Relaxed structures from a DFT study of these cases:
- butanethiol adsorbed on hydroxylated rutile SnO2(110), with 4.7 terminal OH and 4.7 bridging OH per nm²
- the reaction OH* + BuSH → SBu* + H2O (BuSH = butanethiol) on hydroxylated rutile SnO2(110), with 4.7 terminal OH and 4.7 bridging OH per nm²

They can include metastable forms and reference structures, such as a clean host or a free molecule. Learned potentials proposed many of the starting structures, and made any amorphous part.

A slab (C4H34O108SSn48), relaxed in r2SCAN+rVV10 with the first 90 atoms held:
195
Lattice="11.7086 0 0 4.0184 10.9974 0 0 0 35" pbc="T T F"
H 0.828 0.143 6.003
H 3.453 1.976 6.006
H 6.062 3.806 6
H 8.692 5.643 6.003
H 11.317 7.475 6.007
H 13.927 9.304 6.001
O 2.922 1.295 6.444
O 5.537 3.125 6.444
O 8.164 4.962 6.444
O 10.786 6.794 6.445
O 13.402 8.622 6.445
O 4.319 10.459 6.444
H 6.565 1.755 6.693
H 9.187 3.588 6.692
H 11.807 5.422 6.694
H 2.718 7.256 6.695
H 5.341 9.089 6.694
H 7.963 10.921 6.693
O 7.095 1.01 7.107
O 9.716 2.843 7.107
O 12.337 4.676 7.109
O 3.249 6.51 7.108
O 5.871 8.343 7.108
O 8.492 10.176 7.108
O 9.669 0.12 8.24
O 12.29 1.953 8.241
O 3.202 3.786 8.242
O 5.824 5.618 8.24
O 8.445 7.452 8.241
O 11.066 9.284 8.242
Sn 2.659 1.777 8.392
Sn 5.279 3.61 8.392
Sn 7.901 5.443 8.391
Sn 10.522 7.275 8.392
Sn 13.143 9.109 8.392
Sn 4.056 10.942 8.392
Sn 8.5 1.793 8.464
Sn 11.122 3.626 8.466
Sn 2.034 5.459 8.466
Sn 4.655 7.292 8.465
Sn 7.277 9.125 8.466
Sn 9.898 10.958 8.466
O 4.719 1.633 8.638
O 7.339 3.466 8.635
O 9.961 5.299 8.638
O 12.582 7.132 8.638
O 3.494 8.965 8.635
O 6.116 10.798 8.637
O 7.262 0.776 9.745
O 9.883 2.609 9.745
O 12.504 4.442 9.746
O 3.417 6.274 9.746
O 6.038 8.107 9.745
O 8.659 9.94 9.746
O 11.658 0.071 10.449
O 2.571 1.904 10.45
O 5.192 3.738 10.449
O 7.813 5.57 10.449
O 10.434 7.403 10.45
O 13.056 9.236 10.45
Sn 1.314 0.911 11.747
O 5.114 1.058 11.712
Sn 3.936 2.744 11.747
O 7.735 2.891 11.712
Sn 6.556 4.577 11.747
O 10.356 4.724 11.713
Sn 9.178 6.41 11.747
O 12.977 6.557 11.713
Sn 11.799 8.243 11.747
O 3.89 8.39 11.713
Sn 14.42 10.076 11.748
O 6.511 10.223 11.714
Sn 7.173 0.904 11.802
Sn 9.794 2.737 11.802
Sn 12.415 4.57 11.802
Sn 3.328 6.403 11.802
Sn 5.949 8.236 11.802
Sn 8.57 10.069 11.802
O 9.226 0.759 11.857
O 11.847 2.592 11.857
O 2.76 4.425 11.858
O 5.381 6.258 11.858
O 8.002 8.091 11.858
O 10.623 9.924 11.857
O 2.657 1.782 13.054
O 5.278 3.615 13.054
O 7.899 5.448 13.054
O 10.52 7.28 13.054
O 13.141 9.114 13.054
O 4.054 10.947 13.054
O 7.122 0.978 13.847
O 9.742 2.81 13.847
O 12.366 4.644 13.848
O 3.278 6.476 13.85
O 5.899 8.307 13.849
O 8.519 10.14 13.848
O 9.641 0.165 15.041
O 12.262 1.998 15.043
O 3.176 3.833 15.043
O 5.796 5.662 15.043
O 8.418 7.497 15.045
O 11.041 9.33 15.041
Sn 11.693 0.02 15.101
Sn 2.607 1.854 15.099
Sn 5.228 3.685 15.099
Sn 7.849 5.519 15.096
Sn 10.471 7.353 15.098
Sn 13.093 9.185 15.102
Sn 5.846 0.013 15.151
O 4.667 1.699 15.191
Sn 8.465 1.845 15.156
O 7.286 3.531 15.192
Sn 11.087 3.68 15.151
O 9.908 5.366 15.191
Sn 13.71 5.514 15.158
O 12.53 7.199 15.19
Sn 4.621 7.344 15.157
O 3.442 9.031 15.194
Sn 7.24 9.178 15.158
O 6.063 10.864 15.187
O 9.832 2.683 16.449
O 12.453 4.514 16.449
O 8.615 10.014 16.449
O 7.211 0.847 16.453
O 3.367 6.354 16.461
O 5.986 8.176 16.455
O 11.598 0.148 17.157
O 2.519 1.986 17.152
O 5.135 3.816 17.158
O 7.758 5.644 17.15
O 10.385 7.484 17.153
O 13.005 9.313 17.161
O 6.456 10.29 18.212
O 5.067 1.127 18.271
O 7.682 2.952 18.259
O 10.305 4.785 18.258
O 12.92 6.619 18.252
O 3.846 8.455 18.294
Sn 1.281 0.961 18.429
Sn 3.899 2.796 18.439
Sn 6.521 4.627 18.428
Sn 9.147 6.456 18.42
Sn 11.766 8.293 18.44
Sn 14.387 10.125 18.447
Sn 7.124 0.976 18.512
Sn 9.744 2.808 18.504
Sn 12.366 4.643 18.503
Sn 3.276 6.479 18.525
Sn 5.901 8.315 18.517
Sn 8.513 10.147 18.502
O 9.2 0.802 18.664
O 11.819 2.636 18.659
O 2.732 4.467 18.661
O 5.359 6.306 18.686
O 7.982 8.129 18.651
O 10.591 9.967 18.681
O 2.684 1.744 19.789
O 5.311 3.583 19.801
O 7.935 5.394 19.784
O 10.546 7.232 19.791
O 13.169 9.072 19.8
O 4.085 10.918 19.795
H 3.22 0.987 20.189
H 5.839 2.836 20.212
H 8.474 4.64 20.184
H 11.079 6.484 20.201
H 13.698 8.317 20.212
H 4.618 10.184 20.226
O 5.746 8.911 20.441
O 8.178 10.609 20.441
O 6.891 1.48 20.461
O 9.474 3.3 20.453
O 12.101 5.128 20.453
O 2.954 6.935 20.462
H 7.515 9.976 20.77
H 8.931 2.624 20.884
H 11.586 4.442 20.899
H 2.387 6.26 20.864
H 6.434 0.787 20.958
H 5.576 8.202 21.094
H 8.077 7.455 21.287
H 9.904 9.018 21.708
H 6.234 5.73 21.859
C 8.019 7.254 22.355
H 8.7 6.433 22.591
S 6.308 6.737 22.746
C 9.803 8.966 22.796
H 7.675 9.302 22.903
H 5.419 0.085 23.032
H 10.522 8.214 23.139
C 8.388 8.503 23.137
H 11.149 10.637 23.144
C 10.134 10.324 23.399
H 8.302 8.317 24.213
H 10.059 10.308 24.489

A slab (C4H32O107SSn48), relaxed in r2SCAN+rVV10 with the first 90 atoms held:
192
Lattice="11.7086 0 0 4.0184 10.9974 0 0 0 35" pbc="T T F"
H 0.828 0.143 6.003
H 3.453 1.976 6.006
H 6.062 3.806 6
H 8.692 5.643 6.003
H 11.317 7.475 6.007
H 13.927 9.304 6.001
O 2.922 1.295 6.444
O 5.537 3.125 6.444
O 8.164 4.962 6.444
O 10.786 6.794 6.445
O 13.402 8.622 6.445
O 4.319 10.459 6.444
H 6.565 1.755 6.693
H 9.187 3.588 6.692
H 11.807 5.422 6.694
H 2.718 7.256 6.695
H 5.341 9.089 6.694
H 7.963 10.921 6.693
O 7.095 1.01 7.107
O 9.716 2.843 7.107
O 12.337 4.676 7.109
O 3.249 6.51 7.108
O 5.871 8.343 7.108
O 8.492 10.176 7.108
O 9.669 0.12 8.24
O 12.29 1.953 8.241
O 3.202 3.786 8.242
O 5.824 5.618 8.24
O 8.445 7.452 8.241
O 11.066 9.284 8.242
Sn 2.659 1.777 8.392
Sn 5.279 3.61 8.392
Sn 7.901 5.443 8.391
Sn 10.522 7.275 8.392
Sn 13.143 9.109 8.392
Sn 4.056 10.942 8.392
Sn 8.5 1.793 8.464
Sn 11.122 3.626 8.466
Sn 2.034 5.459 8.466
Sn 4.655 7.292 8.465
Sn 7.277 9.125 8.466
Sn 9.898 10.958 8.466
O 4.719 1.633 8.638
O 7.339 3.466 8.635
O 9.961 5.299 8.638
O 12.582 7.132 8.638
O 3.494 8.965 8.635
O 6.116 10.798 8.637
O 7.262 0.776 9.745
O 9.883 2.609 9.745
O 12.504 4.442 9.746
O 3.417 6.274 9.746
O 6.038 8.107 9.745
O 8.659 9.94 9.746
O 11.658 0.071 10.449
O 2.571 1.904 10.45
O 5.192 3.738 10.449
O 7.813 5.57 10.449
O 10.434 7.403 10.45
O 13.056 9.236 10.45
Sn 1.314 0.911 11.747
O 5.114 1.058 11.712
Sn 3.936 2.744 11.747
O 7.735 2.891 11.712
Sn 6.556 4.577 11.747
O 10.356 4.724 11.713
Sn 9.178 6.41 11.747
O 12.977 6.557 11.713
Sn 11.799 8.243 11.747
O 3.89 8.39 11.713
Sn 14.42 10.076 11.748
O 6.511 10.223 11.714
Sn 7.173 0.904 11.802
Sn 9.794 2.737 11.802
Sn 12.415 4.57 11.802
Sn 3.328 6.403 11.802
Sn 5.949 8.236 11.802
Sn 8.57 10.069 11.802
O 9.226 0.759 11.857
O 11.847 2.592 11.857
O 2.76 4.425 11.858
O 5.381 6.258 11.858
O 8.002 8.091 11.858
O 10.623 9.924 11.857
O 2.657 1.782 13.054
O 5.278 3.615 13.054
O 7.899 5.448 13.054
O 10.52 7.28 13.054
O 13.141 9.114 13.054
O 4.054 10.947 13.054
O 12.365 4.639 13.845
O 3.277 6.474 13.845
O 5.902 8.308 13.845
O 7.124 0.975 13.858
O 9.738 2.802 13.851
O 8.529 10.144 13.852
O 9.641 0.164 15.049
O 12.262 1.998 15.044
O 3.179 3.83 15.048
O 5.796 5.66 15.046
O 8.418 7.498 15.046
O 11.04 9.33 15.048
Sn 11.696 0.02 15.095
Sn 2.608 1.852 15.097
Sn 5.23 3.683 15.106
Sn 7.849 5.518 15.097
Sn 4.622 7.344 15.146
Sn 10.471 7.351 15.095
Sn 13.092 9.183 15.096
Sn 5.852 0.016 15.174
O 4.668 1.7 15.2
Sn 8.46 1.84 15.174
O 7.286 3.531 15.199
Sn 11.082 3.677 15.151
O 9.907 5.365 15.181
Sn 13.708 5.51 15.15
O 12.531 7.197 15.185
O 3.443 9.03 15.187
Sn 7.246 9.183 15.153
O 6.064 10.864 15.177
O 12.452 4.514 16.442
O 3.369 6.346 16.445
O 5.989 8.177 16.439
O 7.204 0.858 16.494
O 9.823 2.692 16.457
O 8.602 10.032 16.463
O 11.615 0.143 17.146
O 10.383 7.476 17.145
O 13.003 9.309 17.149
O 2.529 1.967 17.152
O 5.146 3.8 17.175
O 7.763 5.64 17.152
O 10.307 4.795 18.231
O 6.444 10.281 18.224
O 5.08 1.133 18.35
O 7.673 2.953 18.322
O 12.931 6.618 18.251
O 3.842 8.444 18.258
Sn 1.279 0.96 18.432
Sn 3.888 2.79 18.439
Sn 6.529 4.633 18.438
Sn 9.146 6.463 18.426
Sn 11.767 8.284 18.42
Sn 14.398 10.118 18.414
Sn 9.75 2.817 18.514
Sn 12.36 4.646 18.497
Sn 3.281 6.467 18.5
Sn 5.901 8.308 18.49
Sn 8.507 10.147 18.522
O 9.235 0.801 18.639
Sn 7.14 0.955 18.585
O 11.827 2.637 18.644
O 2.721 4.465 18.644
O 7.974 8.13 18.646
O 5.359 6.305 18.65
O 10.583 9.941 18.661
O 2.68 1.735 19.794
O 5.215 3.695 19.804
O 7.937 5.417 19.795
O 10.559 7.233 19.783
O 13.185 9.059 19.775
O 4.082 10.901 19.789
H 3.201 0.964 20.198
H 8.496 4.679 20.193
H 11.093 6.479 20.189
H 13.717 8.306 20.181
H 4.616 10.158 20.2
O 9.569 3.368 20.45
O 12.089 5.131 20.447
O 3.008 6.949 20.45
O 5.652 8.794 20.444
O 8.095 10.569 20.45
H 5.587 3.104 20.486
H 7.479 9.9 20.79
H 8.98 2.727 20.895
H 11.524 4.464 20.866
H 2.467 6.271 20.88
H 5.146 8.106 20.9
S 7.056 1.427 21.02
H 10.327 9.514 21.245
H 12.608 10.631 21.432
C 11.722 10.985 21.957
C 10.738 9.857 22.196
H 12.191 8.276 22.276
H 9.875 7.246 22.359
H 9.887 10.229 22.776
H 8.03 0.426 22.903
C 11.398 8.683 22.914
C 10.398 7.586 23.256
H 10.889 6.723 23.71
H 11.891 9.033 23.828
H 9.644 7.951 23.958

A slab (C4H32O107SSn48), relaxed in r2SCAN+rVV10 with the first 90 atoms held:
192
Lattice="11.7086 0 0 4.0184 10.9974 0 0 0 35" pbc="T T F"
H 0.828 0.143 6.003
H 3.453 1.976 6.006
H 6.062 3.806 6
H 8.692 5.643 6.003
H 11.317 7.475 6.007
H 13.927 9.304 6.001
O 2.922 1.295 6.444
O 5.537 3.125 6.444
O 8.164 4.962 6.444
O 10.786 6.794 6.445
O 13.402 8.622 6.445
O 4.319 10.459 6.444
H 6.565 1.755 6.693
H 9.187 3.588 6.692
H 11.807 5.422 6.694
H 2.718 7.256 6.695
H 5.341 9.089 6.694
H 7.963 10.921 6.693
O 7.095 1.01 7.107
O 9.716 2.843 7.107
O 12.337 4.676 7.109
O 3.249 6.51 7.108
O 5.871 8.343 7.108
O 8.492 10.176 7.108
O 9.669 0.12 8.24
O 12.29 1.953 8.241
O 3.202 3.786 8.242
O 5.824 5.618 8.24
O 8.445 7.452 8.241
O 11.066 9.284 8.242
Sn 2.659 1.777 8.392
Sn 5.279 3.61 8.392
Sn 7.901 5.443 8.391
Sn 10.522 7.275 8.392
Sn 13.143 9.109 8.392
Sn 4.056 10.942 8.392
Sn 8.5 1.793 8.464
Sn 11.122 3.626 8.466
Sn 2.034 5.459 8.466
Sn 4.655 7.292 8.465
Sn 7.277 9.125 8.466
Sn 9.898 10.958 8.466
O 4.719 1.633 8.638
O 7.339 3.466 8.635
O 9.961 5.299 8.638
O 12.582 7.132 8.638
O 3.494 8.965 8.635
O 6.116 10.798 8.637
O 7.262 0.776 9.745
O 9.883 2.609 9.745
O 12.504 4.442 9.746
O 3.417 6.274 9.746
O 6.038 8.107 9.745
O 8.659 9.94 9.746
O 11.658 0.071 10.449
O 2.571 1.904 10.45
O 5.192 3.738 10.449
O 7.813 5.57 10.449
O 10.434 7.403 10.45
O 13.056 9.236 10.45
Sn 1.314 0.911 11.747
O 5.114 1.058 11.712
Sn 3.936 2.744 11.747
O 7.735 2.891 11.712
Sn 6.556 4.577 11.747
O 10.356 4.724 11.713
Sn 9.178 6.41 11.747
O 12.977 6.557 11.713
Sn 11.799 8.243 11.747
O 3.89 8.39 11.713
Sn 14.42 10.076 11.748
O 6.511 10.223 11.714
Sn 7.173 0.904 11.802
Sn 9.794 2.737 11.802
Sn 12.415 4.57 11.802
Sn 3.328 6.403 11.802
Sn 5.949 8.236 11.802
Sn 8.57 10.069 11.802
O 9.226 0.759 11.857
O 11.847 2.592 11.857
O 2.76 4.425 11.858
O 5.381 6.258 11.858
O 8.002 8.091 11.858
O 10.623 9.924 11.857
O 2.657 1.782 13.054
O 5.278 3.615 13.054
O 7.899 5.448 13.054
O 10.52 7.28 13.054
O 13.141 9.114 13.054
O 4.054 10.947 13.054
O 9.74 2.802 13.85
O 12.366 4.639 13.845
O 3.278 6.473 13.846
O 5.901 8.306 13.845
O 7.125 0.974 13.856
O 8.529 10.141 13.85
O 12.263 1.998 15.048
O 3.179 3.83 15.049
O 5.796 5.66 15.047
O 8.417 7.497 15.049
Sn 11.696 0.018 15.096
O 9.641 0.163 15.051
Sn 2.608 1.852 15.097
Sn 5.231 3.683 15.104
Sn 7.85 5.517 15.099
Sn 4.621 7.343 15.149
Sn 10.471 7.351 15.097
Sn 13.093 9.182 15.098
O 11.04 9.33 15.05
Sn 5.851 0.016 15.168
O 4.668 1.699 15.195
Sn 8.463 1.841 15.17
O 7.287 3.53 15.198
Sn 11.083 3.678 15.151
O 9.907 5.365 15.181
Sn 13.708 5.51 15.152
O 12.53 7.196 15.185
O 3.443 9.028 15.186
Sn 7.244 9.18 15.15
O 6.065 10.863 15.176
O 12.452 4.518 16.444
O 3.367 6.348 16.45
O 5.988 8.177 16.442
O 7.201 0.863 16.487
O 9.82 2.699 16.454
O 8.601 10.029 16.455
O 11.621 0.134 17.145
O 10.386 7.471 17.149
O 2.534 1.965 17.151
O 5.151 3.798 17.17
O 7.763 5.632 17.157
O 13.006 9.303 17.153
O 10.306 4.792 18.239
O 6.446 10.278 18.229
O 5.078 1.127 18.337
O 7.679 2.952 18.348
O 12.931 6.619 18.26
O 3.842 8.445 18.267
Sn 1.281 0.958 18.428
Sn 3.893 2.79 18.438
Sn 6.526 4.629 18.444
Sn 9.146 6.46 18.429
Sn 11.768 8.283 18.426
Sn 14.397 10.119 18.42
Sn 9.756 2.814 18.512
Sn 12.362 4.644 18.5
Sn 3.28 6.468 18.507
Sn 5.901 8.305 18.494
Sn 8.506 10.143 18.509
O 9.24 0.804 18.601
Sn 7.142 0.951 18.57
O 11.832 2.634 18.634
O 2.725 4.464 18.646
O 7.974 8.126 18.643
O 10.58 9.939 18.647
O 5.359 6.301 18.655
O 2.68 1.734 19.792
O 5.231 3.664 19.808
O 7.935 5.417 19.801
O 10.555 7.238 19.793
O 13.171 9.08 19.788
O 4.084 10.905 19.789
H 3.201 0.97 20.197
H 8.482 4.684 20.211
H 11.087 6.484 20.197
H 13.699 8.333 20.2
H 4.615 10.165 20.203
H 5.648 2.999 20.405
O 12.085 5.118 20.448
O 5.662 8.792 20.449
O 8.124 10.557 20.446
O 9.601 3.353 20.455
O 3.016 6.949 20.455
H 11.506 4.45 20.849
H 7.516 9.883 20.791
H 2.485 6.267 20.892
H 5.158 8.104 20.906
S 7.098 1.379 21.004
H 9.125 2.667 20.953
H 10.404 10.088 21.141
C 10.919 10.75 21.83
H 11.925 10.364 22.008
H 9.406 8.337 22.096
H 5.14 0.324 22.901
H 8.041 9.005 22.992
C 9.041 8.577 23.097
C 10.139 10.892 23.125
H 8.944 7.638 23.645
H 6.639 0.594 23.788
C 9.966 9.544 23.83
H 10.949 9.081 23.97
H 9.571 9.728 24.833

A slab (C4H34O108SSn48), relaxed in r2SCAN+rVV10 with the first 90 atoms held:
195
Lattice="11.7086 0 0 4.0184 10.9974 0 0 0 35" pbc="T T F"
H 0.828 0.143 6.003
H 3.453 1.976 6.006
H 6.062 3.806 6
H 8.692 5.643 6.003
H 11.317 7.475 6.007
H 13.927 9.304 6.001
O 2.922 1.295 6.444
O 5.537 3.125 6.444
O 8.164 4.962 6.444
O 10.786 6.794 6.445
O 13.402 8.622 6.445
O 4.319 10.459 6.444
H 6.565 1.755 6.693
H 9.187 3.588 6.692
H 11.807 5.422 6.694
H 2.718 7.256 6.695
H 5.341 9.089 6.694
H 7.963 10.921 6.693
O 7.095 1.01 7.107
O 9.716 2.843 7.107
O 12.337 4.676 7.109
O 3.249 6.51 7.108
O 5.871 8.343 7.108
O 8.492 10.176 7.108
O 9.669 0.12 8.24
O 12.29 1.953 8.241
O 3.202 3.786 8.242
O 5.824 5.618 8.24
O 8.445 7.452 8.241
O 11.066 9.284 8.242
Sn 2.659 1.777 8.392
Sn 5.279 3.61 8.392
Sn 7.901 5.443 8.391
Sn 10.522 7.275 8.392
Sn 13.143 9.109 8.392
Sn 4.056 10.942 8.392
Sn 8.5 1.793 8.464
Sn 11.122 3.626 8.466
Sn 2.034 5.459 8.466
Sn 4.655 7.292 8.465
Sn 7.277 9.125 8.466
Sn 9.898 10.958 8.466
O 4.719 1.633 8.638
O 7.339 3.466 8.635
O 9.961 5.299 8.638
O 12.582 7.132 8.638
O 3.494 8.965 8.635
O 6.116 10.798 8.637
O 7.262 0.776 9.745
O 9.883 2.609 9.745
O 12.504 4.442 9.746
O 3.417 6.274 9.746
O 6.038 8.107 9.745
O 8.659 9.94 9.746
O 11.658 0.071 10.449
O 2.571 1.904 10.45
O 5.192 3.738 10.449
O 7.813 5.57 10.449
O 10.434 7.403 10.45
O 13.056 9.236 10.45
Sn 1.314 0.911 11.747
O 5.114 1.058 11.712
Sn 3.936 2.744 11.747
O 7.735 2.891 11.712
Sn 6.556 4.577 11.747
O 10.356 4.724 11.713
Sn 9.178 6.41 11.747
O 12.977 6.557 11.713
Sn 11.799 8.243 11.747
O 3.89 8.39 11.713
Sn 14.42 10.076 11.748
O 6.511 10.223 11.714
Sn 7.173 0.904 11.802
Sn 9.794 2.737 11.802
Sn 12.415 4.57 11.802
Sn 3.328 6.403 11.802
Sn 5.949 8.236 11.802
Sn 8.57 10.069 11.802
O 9.226 0.759 11.857
O 11.847 2.592 11.857
O 2.76 4.425 11.858
O 5.381 6.258 11.858
O 8.002 8.091 11.858
O 10.623 9.924 11.857
O 2.657 1.782 13.054
O 5.278 3.615 13.054
O 7.899 5.448 13.054
O 10.52 7.28 13.054
O 13.141 9.114 13.054
O 4.054 10.947 13.054
O 7.124 0.977 13.85
O 12.363 4.64 13.848
O 3.278 6.476 13.847
O 5.897 8.308 13.847
O 8.521 10.142 13.847
O 9.745 2.809 13.851
O 9.643 0.165 15.043
O 12.261 1.998 15.046
O 3.177 3.831 15.046
O 5.797 5.664 15.042
O 8.416 7.495 15.043
O 11.039 9.331 15.044
Sn 11.695 0.02 15.099
Sn 2.607 1.853 15.098
Sn 5.23 3.686 15.101
Sn 7.849 5.517 15.102
Sn 10.47 7.352 15.097
Sn 7.241 9.177 15.15
Sn 13.092 9.185 15.098
Sn 5.846 0.016 15.156
O 4.667 1.7 15.188
Sn 8.468 1.846 15.157
O 7.288 3.531 15.195
Sn 11.085 3.678 15.163
O 9.907 5.365 15.188
Sn 13.708 5.512 15.15
O 12.53 7.199 15.19
Sn 4.621 7.345 15.155
O 3.443 9.031 15.19
O 6.063 10.863 15.191
O 12.458 4.516 16.449
O 3.368 6.347 16.449
O 8.606 10.011 16.446
O 7.212 0.858 16.459
O 9.826 2.679 16.463
O 5.987 8.185 16.454
O 10.378 7.482 17.149
O 11.605 0.146 17.157
O 2.519 1.977 17.152
O 5.15 3.812 17.159
O 7.756 5.641 17.162
O 13.004 9.32 17.152
O 5.054 1.118 18.238
O 10.305 4.791 18.225
O 7.69 2.951 18.324
O 12.93 6.624 18.253
O 3.838 8.453 18.264
O 6.462 10.286 18.276
Sn 1.282 0.961 18.434
Sn 3.901 2.795 18.428
Sn 9.147 6.457 18.432
Sn 11.765 8.292 18.425
Sn 14.386 10.128 18.433
Sn 7.117 0.975 18.518
Sn 9.753 2.812 18.528
Sn 6.524 4.626 18.451
Sn 12.362 4.647 18.505
Sn 3.278 6.475 18.504
Sn 5.899 8.307 18.512
Sn 8.521 10.138 18.497
O 11.832 2.634 18.642
O 10.597 9.962 18.646
O 9.194 0.803 18.698
O 2.732 4.469 18.659
O 5.355 6.299 18.667
O 7.976 8.133 18.664
O 2.687 1.748 19.792
O 5.296 3.577 19.796
O 7.934 5.415 19.802
O 10.556 7.243 19.785
O 13.173 9.069 19.785
O 4.082 10.908 19.796
H 3.215 1.009 20.21
H 5.809 2.82 20.212
H 8.466 4.687 20.239
H 11.094 6.493 20.194
H 13.707 8.317 20.187
H 4.614 10.161 20.206
O 12.077 5.132 20.447
O 6.711 1.369 20.465
O 9.62 3.392 20.453
O 3.014 6.963 20.453
O 5.63 8.789 20.46
O 8.303 10.635 20.453
H 6.046 0.724 20.764
H 11.462 4.482 20.827
H 2.496 6.279 20.902
H 5.096 8.109 20.895
H 7.82 9.948 20.932
H 9.506 2.68 21.113
H 13.761 10.428 21.883
H 7.901 1.441 22.068
H 11.346 9.973 22.148
H 12.846 7.975 22.175
H 10.353 7.643 22.426
C 13.268 10.632 22.834
S 8.915 1.425 22.965
C 12.016 9.785 22.995
C 12.315 8.291 23.078
C 11.051 7.458 23.246
H 11.275 6.39 23.262
H 13.984 10.425 23.633
H 12.999 8.104 23.914
H 11.48 10.102 23.896
H 10.54 7.708 24.179
